Relaxed surfaces of TiNbC2 (R-3m)

Miller indices refer to the conventional cell with roughly a = 3.1 Å, c = 15.3 Å. A slab's termination, or an adsorbate's site, needn't be the most stable one. Unless it was free, the lattice is the bulk crystal's, which may come from another functional.

A (10-14) slab with CO added as an adsorbate (C17Nb8OTi8), relaxed in r2SCAN with the first 16 atoms held:
34
Lattice="-6.2394 0 0 -3.1197 -6.2288 0 0 0 21.4248" pbc="T T F"
C -6.239 -3.096 6.122
C -3.12 -3.096 6.122
C -6.239 -0.013 6.144
C -3.12 -0.013 6.144
Nb -7.799 -4.68 6.268
Nb -4.68 -4.68 6.268
Ti -4.68 -1.547 6.267
Ti -1.56 -1.547 6.267
C -7.799 -4.698 8.33
C -4.68 -4.698 8.33
C -4.68 -1.518 8.312
C -1.56 -1.518 8.312
Nb -6.239 -3.092 8.397
Nb -3.12 -3.092 8.397
Ti -6.239 -0.012 8.398
Ti -3.12 -0.012 8.398
C -6.239 -6.196 10.543
Ti -7.785 -4.671 10.53
Ti -4.693 -4.671 10.53
Nb -4.668 -1.555 10.534
Nb -1.571 -1.555 10.534
C -3.119 -6.195 10.596
C -6.239 -3.146 10.608
C -3.119 -3.144 10.607
Ti -6.239 -3.113 12.65
Ti -3.119 -3.132 12.648
Nb -6.238 -6.221 12.72
Nb -3.119 -6.215 12.658
C -7.809 -4.647 12.777
C -4.668 -4.646 12.776
C -4.689 -1.583 12.801
C -1.548 -1.583 12.8
C -6.217 -6.225 14.986
O -3.08 -0.009 16.12

A (10-14) slab with CO added as an adsorbate (C17Nb8OTi8), relaxed in r2SCAN with the first 16 atoms held:
34
Lattice="-6.2394 0 0 -3.1197 -6.2288 0 0 0 21.4248" pbc="T T F"
C -6.239 -3.096 6.122
C -3.12 -3.096 6.122
C -6.239 -0.013 6.144
C -3.12 -0.013 6.144
Nb -7.799 -4.68 6.268
Nb -4.68 -4.68 6.268
Ti -4.68 -1.547 6.267
Ti -1.56 -1.547 6.267
C -7.799 -4.698 8.33
C -4.68 -4.698 8.33
C -4.68 -1.518 8.312
C -1.56 -1.518 8.312
Nb -6.239 -3.092 8.397
Nb -3.12 -3.092 8.397
Ti -6.239 -0.012 8.398
Ti -3.12 -0.012 8.398
Ti -4.679 -4.663 10.426
Ti -7.799 -4.654 10.532
Nb -4.68 -1.574 10.517
Nb -1.56 -1.569 10.511
C -6.237 -6.191 10.585
C -3.122 -6.191 10.584
C -6.234 -3.157 10.614
C -3.125 -3.157 10.614
Nb -6.192 -0.031 12.645
Nb -3.167 -0.031 12.646
Ti -6.303 -3.071 12.651
Ti -3.056 -3.071 12.652
C -7.799 -4.659 12.76
C -1.56 -1.599 12.821
C -4.68 -1.524 12.823
C -4.68 -4.642 13.314
C -4.683 -4.498 14.623
O -4.686 -4.366 15.786

A (10-14) slab with CO added as an adsorbate (C17Nb8OTi8), relaxed in r2SCAN with the first 16 atoms held:
34
Lattice="-6.2394 0 0 -3.1197 -6.2288 0 0 0 21.4248" pbc="T T F"
C -6.239 -3.096 6.122
C -3.12 -3.096 6.122
C -6.239 -0.013 6.144
C -3.12 -0.013 6.144
Nb -7.799 -4.68 6.268
Nb -4.68 -4.68 6.268
Ti -4.68 -1.547 6.267
Ti -1.56 -1.547 6.267
C -7.799 -4.698 8.33
C -4.68 -4.698 8.33
C -4.68 -1.518 8.312
C -1.56 -1.518 8.312
Nb -6.239 -3.092 8.397
Nb -3.12 -3.092 8.397
Ti -6.239 -0.012 8.398
Ti -3.12 -0.012 8.398
Ti -7.808 -4.644 10.528
Ti -4.671 -4.644 10.528
Nb -4.673 -1.583 10.532
Nb -1.566 -1.583 10.532
C -6.24 -6.197 10.591
C -3.12 -6.196 10.593
C -6.24 -3.147 10.615
C -3.12 -3.148 10.586
Nb -6.24 -6.198 12.649
Nb -3.12 -6.224 12.651
Ti -6.24 -3.118 12.657
Ti -3.12 -3.113 12.71
C -7.789 -4.658 12.779
C -4.691 -4.658 12.778
C -4.69 -1.559 12.801
C -1.55 -1.559 12.801
C -3.126 -3.138 14.902
O -3.129 -3.151 16.036
